Relaxed structures from a DFT study of Al(Me-amd)(CH3)2 adsorbed on Rh(111)

They can include metastable forms and reference structures, such as a clean host or a free molecule. Learned potentials proposed many of the starting structures, and made any amorphous part.

A slab (AlC6H15N2Rh64), relaxed in rev-vdW-DF2 with the first 32 atoms held:
88
Lattice="10.7803 0 0 -5.3901 9.336 0 0 0 25" pbc="T T F"
Rh 0 1.556 6
Rh 2.695 1.556 6
Rh 5.39 1.556 6
Rh 8.085 1.556 6
Rh -1.347 3.89 6
Rh 1.347 3.89 6
Rh 4.043 3.89 6
Rh 6.738 3.89 6
Rh -2.695 6.224 6
Rh 0 6.224 6
Rh 2.695 6.224 6
Rh 5.39 6.224 6
Rh -4.043 8.558 6
Rh -1.348 8.558 6
Rh 1.348 8.558 6
Rh 4.043 8.558 6
Rh 1.347 0.778 8.2
Rh 4.043 0.778 8.2
Rh 6.738 0.778 8.2
Rh 9.433 0.778 8.2
Rh 0 3.112 8.2
Rh 2.695 3.112 8.2
Rh 5.39 3.112 8.2
Rh 8.085 3.112 8.2
Rh -1.347 5.446 8.2
Rh 1.347 5.446 8.2
Rh 4.043 5.446 8.2
Rh 6.738 5.446 8.2
Rh -2.695 7.78 8.2
Rh 0 7.78 8.2
Rh 2.695 7.78 8.2
Rh 5.39 7.78 8.2
Rh -4.041 7.012 10.344
Rh 0.002 0.006 10.362
Rh 8.076 0.006 10.36
Rh 1.344 2.336 10.355
Rh 4.041 2.333 10.355
Rh 6.734 2.337 10.364
Rh -1.349 2.361 10.388
Rh -2.678 4.665 10.376
Rh -0.009 4.678 10.384
Rh 2.685 4.674 10.355
Rh 5.393 4.674 10.36
Rh -1.349 7.008 10.411
Rh 1.321 7 10.384
Rh 4.035 7.008 10.359
Rh -2.685 9.326 10.388
Rh -0.017 9.326 10.383
Rh 0.003 1.55 12.52
Rh 2.678 1.578 12.518
Rh 5.396 1.577 12.515
Rh 8.078 1.558 12.518
Rh 1.375 3.876 12.511
Rh 4.041 3.897 12.523
Rh 6.714 3.902 12.531
Rh -2.766 6.217 12.512
Rh 2.715 6.227 12.519
Rh 5.374 6.233 12.525
Rh -4.074 8.564 12.534
Rh 1.369 8.572 12.516
Rh 4.037 8.566 12.529
Rh 0.038 6.204 12.638
Rh -1.353 3.903 12.661
Rh -1.356 8.617 12.749
Al -1.743 6.978 14.587
N -1.072 3.954 14.72
H 4.942 0.649 14.782
N 0.027 6.018 14.812
C -1.213 9.19 14.843
H 8.235 2.495 14.963
H 1.189 7.761 14.975
H 3.232 0.298 15.189
C -0.23 4.754 15.334
H 2.097 6.275 15.285
H -0.914 1.938 15.396
C -1.605 2.798 15.447
C 1.124 6.771 15.449
H -0.829 8.559 15.678
H -3.213 5.666 16.243
C -2.779 6.678 16.241
H -3.618 7.39 16.294
H 8.957 3.046 16.498
H 1.516 4.548 16.547
H 0.956 6.907 16.532
C 0.435 4.366 16.626
H 0.289 3.308 16.853
H -2.175 6.799 17.158
H 0.059 4.967 17.47

A slab (AlC6H15N2Rh64), relaxed in rev-vdW-DF2 with the first 32 atoms held:
88
Lattice="10.7803 0 0 -5.3901 9.336 0 0 0 25" pbc="T T F"
Rh 0 1.556 6
Rh 2.695 1.556 6
Rh 5.39 1.556 6
Rh 8.085 1.556 6
Rh -1.347 3.89 6
Rh 1.347 3.89 6
Rh 4.043 3.89 6
Rh 6.738 3.89 6
Rh -2.695 6.224 6
Rh 0 6.224 6
Rh 2.695 6.224 6
Rh 5.39 6.224 6
Rh -4.043 8.558 6
Rh -1.348 8.558 6
Rh 1.348 8.558 6
Rh 4.043 8.558 6
Rh 1.347 0.778 8.2
Rh 4.043 0.778 8.2
Rh 6.738 0.778 8.2
Rh 9.433 0.778 8.2
Rh 0 3.112 8.2
Rh 2.695 3.112 8.2
Rh 5.39 3.112 8.2
Rh 8.085 3.112 8.2
Rh -1.347 5.446 8.2
Rh 1.347 5.446 8.2
Rh 4.043 5.446 8.2
Rh 6.738 5.446 8.2
Rh -2.695 7.78 8.2
Rh 0 7.78 8.2
Rh 2.695 7.78 8.2
Rh 5.39 7.78 8.2
Rh 1.324 2.326 10.393
Rh 4.028 2.336 10.353
Rh 6.742 2.333 10.351
Rh 9.426 2.339 10.356
Rh -2.703 4.688 10.364
Rh -0.009 4.673 10.36
Rh 2.69 4.686 10.366
Rh 5.383 4.683 10.353
Rh -1.362 7.002 10.366
Rh 1.352 7.006 10.369
Rh 4.059 7.018 10.427
Rh 6.735 7.003 10.375
Rh -2.715 9.324 10.382
Rh -0.006 9.328 10.36
Rh 2.704 9.327 10.358
Rh 5.394 9.321 10.404
Rh 2.709 1.571 12.52
Rh 5.371 1.556 12.519
Rh 8.016 1.577 12.496
Rh -1.357 3.933 12.519
Rh 1.348 3.913 12.531
Rh 4.017 3.875 12.509
Rh 6.732 3.855 12.49
Rh -0.004 6.227 12.531
Rh -1.325 8.569 12.515
Rh 1.335 8.558 12.532
Rh 0.009 1.604 12.561
Rh 5.402 6.143 12.604
Rh 2.675 6.244 12.555
Rh -4.002 8.555 12.623
Rh -2.7 6.247 12.685
Rh 4.033 8.63 12.722
H -0.486 1.677 14.325
C 9.704 0.664 14.386
N 5.997 5.961 14.63
C -3.503 6.652 14.628
H 8.71 0.995 14.748
N -3.935 8.06 14.666
Al 4.899 7.558 14.781
H 6.58 3.91 14.853
H 4.865 4.295 15.189
H -2.086 9.016 15.151
H 10.221 0.285 15.295
C 5.893 4.671 15.293
H 1.841 0.667 15.351
H -2.237 5.154 15.531
C -3.143 8.989 15.473
H -1.559 6.788 15.562
C -2.489 6.214 15.665
H 6.133 4.767 16.367
C 3.886 7.454 16.468
H 3.067 8.185 16.526
H -3.185 8.713 16.543
H 3.437 6.45 16.554
H -2.884 6.358 16.689
H 4.533 7.597 17.351

A slab (AlC6H15N2Rh64), relaxed in rev-vdW-DF2 with the first 32 atoms held:
88
Lattice="10.7803 0 0 -5.3901 9.336 0 0 0 25" pbc="T T F"
Rh 0 1.556 6
Rh 2.695 1.556 6
Rh 5.39 1.556 6
Rh 8.085 1.556 6
Rh -1.347 3.89 6
Rh 1.347 3.89 6
Rh 4.043 3.89 6
Rh 6.738 3.89 6
Rh -2.695 6.224 6
Rh 0 6.224 6
Rh 2.695 6.224 6
Rh 5.39 6.224 6
Rh -4.043 8.558 6
Rh -1.348 8.558 6
Rh 1.348 8.558 6
Rh 4.043 8.558 6
Rh 1.347 0.778 8.2
Rh 4.043 0.778 8.2
Rh 6.738 0.778 8.2
Rh 9.433 0.778 8.2
Rh 0 3.112 8.2
Rh 2.695 3.112 8.2
Rh 5.39 3.112 8.2
Rh 8.085 3.112 8.2
Rh -1.347 5.446 8.2
Rh 1.347 5.446 8.2
Rh 4.043 5.446 8.2
Rh 6.738 5.446 8.2
Rh -2.695 7.78 8.2
Rh 0 7.78 8.2
Rh 2.695 7.78 8.2
Rh 5.39 7.78 8.2
Rh 0.003 4.669 10.349
Rh 2.682 0.001 10.379
Rh 5.397 0.002 10.364
Rh 1.342 2.33 10.356
Rh 4.038 2.347 10.373
Rh 6.729 2.34 10.36
Rh 9.427 2.325 10.354
Rh 2.697 4.69 10.386
Rh 5.379 4.699 10.402
Rh 8.075 4.67 10.35
Rh -1.353 7.006 10.354
Rh 1.348 7.017 10.36
Rh 4.039 7.001 10.414
Rh 6.725 7.003 10.351
Rh 2.694 9.324 10.373
Rh 5.373 9.315 10.402
Rh -0.008 1.572 12.518
Rh 2.697 1.565 12.532
Rh 5.384 1.567 12.528
Rh 8.063 1.592 12.515
Rh -1.349 3.874 12.516
Rh 1.337 3.858 12.511
Rh 6.734 3.889 12.535
Rh -2.666 6.189 12.498
Rh -0.055 6.218 12.492
Rh -1.33 8.571 12.514
Rh 4.045 3.896 12.551
Rh 2.593 6.192 12.61
Rh -4.017 8.564 12.558
Rh 3.997 8.596 12.624
Rh 5.449 6.237 12.741
Rh 1.348 8.573 12.68
H -3.767 8.234 14.343
C 6.419 7.223 14.422
N 2.133 6.621 14.63
C 2.077 8.074 14.621
N 3.508 8.417 14.663
H 0.071 6.067 14.826
H -3.591 6.53 14.808
Al 4.067 6.485 14.788
H 8.771 1.163 15.132
H 1.279 4.799 15.19
H 10.369 0.414 15.339
C 1.072 5.874 15.282
H 5.821 7.517 15.312
C 9.29 0.243 15.462
H 6.591 0.483 15.549
H 0.14 8.403 15.515
C 1.179 8.727 15.653
H 1.014 6.139 16.354
H 9.074 0.074 16.533
C 4.464 5.563 16.485
H 3.83 4.663 16.564
H 5.511 5.234 16.564
H 1.502 8.46 16.679
H 4.24 6.197 17.36

A slab (AlC6H15N2Rh64), relaxed in rev-vdW-DF2 with the first 32 atoms held:
88
Lattice="10.7803 0 0 -5.3901 9.336 0 0 0 25" pbc="T T F"
Rh 0 1.556 6
Rh 2.695 1.556 6
Rh 5.39 1.556 6
Rh 8.085 1.556 6
Rh -1.347 3.89 6
Rh 1.347 3.89 6
Rh 4.043 3.89 6
Rh 6.738 3.89 6
Rh -2.695 6.224 6
Rh 0 6.224 6
Rh 2.695 6.224 6
Rh 5.39 6.224 6
Rh -4.043 8.558 6
Rh -1.348 8.558 6
Rh 1.348 8.558 6
Rh 4.043 8.558 6
Rh 1.347 0.778 8.2
Rh 4.043 0.778 8.2
Rh 6.738 0.778 8.2
Rh 9.433 0.778 8.2
Rh 0 3.112 8.2
Rh 2.695 3.112 8.2
Rh 5.39 3.112 8.2
Rh 8.085 3.112 8.2
Rh -1.347 5.446 8.2
Rh 1.347 5.446 8.2
Rh 4.043 5.446 8.2
Rh 6.738 5.446 8.2
Rh -2.695 7.78 8.2
Rh 0 7.78 8.2
Rh 2.695 7.78 8.2
Rh 5.39 7.78 8.2
Rh 1.355 2.34 10.349
Rh 6.734 2.334 10.347
Rh 2.701 0.013 10.397
Rh 5.381 0.004 10.369
Rh 10.775 0.004 10.36
Rh -1.338 2.322 10.373
Rh 4.054 2.308 10.437
Rh 0.003 4.679 10.351
Rh 2.697 4.665 10.365
Rh 5.378 4.658 10.362
Rh 8.078 4.668 10.351
Rh -1.352 7.019 10.375
Rh 1.342 7.044 10.414
Rh 4.032 7.005 10.357
Rh 6.732 7.01 10.356
Rh 2.681 9.332 10.361
Rh 8.114 1.588 12.472
Rh -1.371 3.908 12.517
Rh 1.335 3.929 12.511
Rh 6.727 3.91 12.521
Rh -2.72 6.206 12.513
Rh -0.018 6.184 12.512
Rh 2.703 6.217 12.537
Rh 5.37 6.212 12.533
Rh -4.083 8.507 12.504
Rh 4.031 8.529 12.519
Rh -0.028 1.57 12.562
Rh 4.035 3.897 12.556
Rh -1.394 8.524 12.595
Rh 2.598 1.574 12.72
Rh 5.409 1.568 12.652
Rh 1.317 8.522 12.74
N 6.339 0.501 14.368
H 0.167 1.563 14.398
C 1.336 1.556 14.46
Al 4.026 1.234 14.652
N -1.026 8.625 14.687
C 0.401 8.581 14.711
H 7.719 2.023 14.825
H 1.474 0.662 15.095
H 1.515 2.465 15.056
C 7.393 1.051 15.238
H -1.543 6.609 15.177
H 8.266 0.385 15.302
H -2.837 7.81 15.337
C -1.762 7.645 15.492
H 0.707 6.678 15.648
H 2.162 7.681 15.57
C 1.078 7.708 15.734
H 6.987 1.224 16.251
H 3.831 3.076 16.432
C 3.988 1.986 16.468
H -1.529 7.761 16.565
H 0.875 8.07 16.759
H 4.929 1.805 17.012
H 3.173 1.55 17.069

A slab (AlC6H15N2Rh64), relaxed in rev-vdW-DF2 with the first 32 atoms held:
88
Lattice="10.7803 0 0 -5.3901 9.336 0 0 0 25" pbc="T T F"
Rh 0 1.556 6
Rh 2.695 1.556 6
Rh 5.39 1.556 6
Rh 8.085 1.556 6
Rh -1.347 3.89 6
Rh 1.347 3.89 6
Rh 4.043 3.89 6
Rh 6.738 3.89 6
Rh -2.695 6.224 6
Rh 0 6.224 6
Rh 2.695 6.224 6
Rh 5.39 6.224 6
Rh -4.043 8.558 6
Rh -1.348 8.558 6
Rh 1.348 8.558 6
Rh 4.043 8.558 6
Rh 1.347 0.778 8.2
Rh 4.043 0.778 8.2
Rh 6.738 0.778 8.2
Rh 9.433 0.778 8.2
Rh 0 3.112 8.2
Rh 2.695 3.112 8.2
Rh 5.39 3.112 8.2
Rh 8.085 3.112 8.2
Rh -1.347 5.446 8.2
Rh 1.347 5.446 8.2
Rh 4.043 5.446 8.2
Rh 6.738 5.446 8.2
Rh -2.695 7.78 8.2
Rh 0 7.78 8.2
Rh 2.695 7.78 8.2
Rh 5.39 7.78 8.2
Rh 4.043 7.008 10.338
Rh 0 0.009 10.406
Rh 5.381 0.005 10.366
Rh 8.087 0.035 10.396
Rh -1.344 2.334 10.372
Rh 1.344 2.332 10.353
Rh 4.04 2.335 10.355
Rh 6.75 2.331 10.368
Rh -2.693 4.673 10.369
Rh -0.036 4.655 10.412
Rh 2.684 4.678 10.351
Rh 5.403 4.68 10.351
Rh -4.048 7.026 10.389
Rh -1.357 7.004 10.361
Rh 1.337 7.01 10.364
Rh -2.721 9.33 10.388
Rh 2.734 1.568 12.504
Rh 5.377 1.556 12.524
Rh 1.391 3.931 12.503
Rh 4.044 3.902 12.518
Rh 6.684 3.928 12.489
Rh -2.693 6.231 12.529
Rh -0.011 6.24 12.535
Rh 2.689 6.234 12.523
Rh 5.368 6.228 12.519
Rh 3.994 8.522 12.518
Rh -1.343 8.56 12.527
Rh 1.336 8.567 12.536
Rh 8.107 1.539 12.637
Rh 0.074 1.609 12.568
Rh -1.348 3.884 12.758
Rh -4.042 8.539 12.801
N 8.546 2.7 14.337
Al 10.373 0.021 14.582
N 0.027 1.97 14.686
H 6.498 2.749 14.811
C -0.939 3.003 14.756
H 1.714 3.277 14.943
C -3.703 8.292 14.914
H 2.066 1.546 15.032
H -2.608 8.41 14.961
H -3.974 7.268 15.21
C 1.322 2.307 15.307
C 7.452 3.074 15.254
H 7.399 4.157 15.441
H 0.243 4.52 15.742
H -1.48 4.882 15.671
H -4.06 8.957 15.735
C -0.755 4.072 15.81
H 7.595 2.546 16.214
C 4.068 8.832 16.247
H 3.024 9.183 16.211
H 1.23 2.341 16.407
H 4.04 7.736 16.353
H -0.879 3.648 16.824
H 4.544 9.253 17.149
